Relaxed structures: F-43m ZnS(110) on F-43m BAs(110)

3 cells of ZnS(110) on 4 of BAs(110), with [1-1-2] along [1-10]; the film is strained by +2.8% and +2.8% in the plane and −1.8% along its normal. The learned potential PET-MAD placed the film on the substrate, for up to three pairs of terminations. DFT then relaxed up to 6 Å on each side of the interface, with the rest of the substrate held and the rest of the film rigid, and the same atoms of each slab alone.

The strained slab of F-43m ZnS(110) alone (30 S and 30 Zn atoms), relaxed in r2SCAN+rVV10:
60
Lattice="6.7606 0 0 0 9.5609 0 0 0 30.24" pbc="T T F"
S 3.733 1.326 6.652
S 5.988 4.514 6.652
S 1.48 7.7 6.652
Zn 1.771 0.323 7.186
Zn 4.026 3.51 7.186
Zn 6.279 6.697 7.185
Zn 4.842 0.546 8.527
Zn 0.335 3.733 8.527
Zn 2.588 6.92 8.527
S 0.301 1.366 8.602
S 2.554 4.553 8.602
S 4.808 7.74 8.602
S 3.691 1.359 10.448
S 5.944 4.546 10.448
S 1.437 7.733 10.448
Zn 1.464 0.544 10.484
Zn 3.718 3.731 10.484
Zn 5.971 6.918 10.484
Zn 4.833 0.55 12.325
S 0.295 1.368 12.324
Zn 0.326 3.737 12.325
S 2.548 4.555 12.324
Zn 2.58 6.924 12.325
S 4.802 7.742 12.324
Zn 1.453 0.55 14.19
S 3.675 1.368 14.188
Zn 3.707 3.737 14.19
S 5.929 4.555 14.188
Zn 5.96 6.924 14.19
S 1.422 7.742 14.188
Zn 4.833 0.55 16.054
S 0.295 1.368 16.053
Zn 0.326 3.737 16.054
S 2.548 4.555 16.053
Zn 2.58 6.924 16.054
S 4.802 7.742 16.053
Zn 1.453 0.55 17.919
S 3.675 1.368 17.918
Zn 3.707 3.737 17.919
S 5.929 4.555 17.918
Zn 5.96 6.924 17.919
S 1.422 7.742 17.918
Zn 4.84 0.547 19.759
S 0.308 1.362 19.795
Zn 0.333 3.735 19.759
S 2.561 4.549 19.795
Zn 2.587 6.921 19.759
S 4.815 7.736 19.795
S 3.679 1.369 21.645
S 5.933 4.555 21.645
S 1.426 7.742 21.645
Zn 1.46 0.548 21.715
Zn 3.714 3.735 21.715
Zn 5.967 6.922 21.715
Zn 5.149 0.325 23.055
Zn 0.642 3.512 23.055
Zn 2.895 6.699 23.055
S 0.352 1.327 23.588
S 2.605 4.514 23.588
S 4.859 7.701 23.588
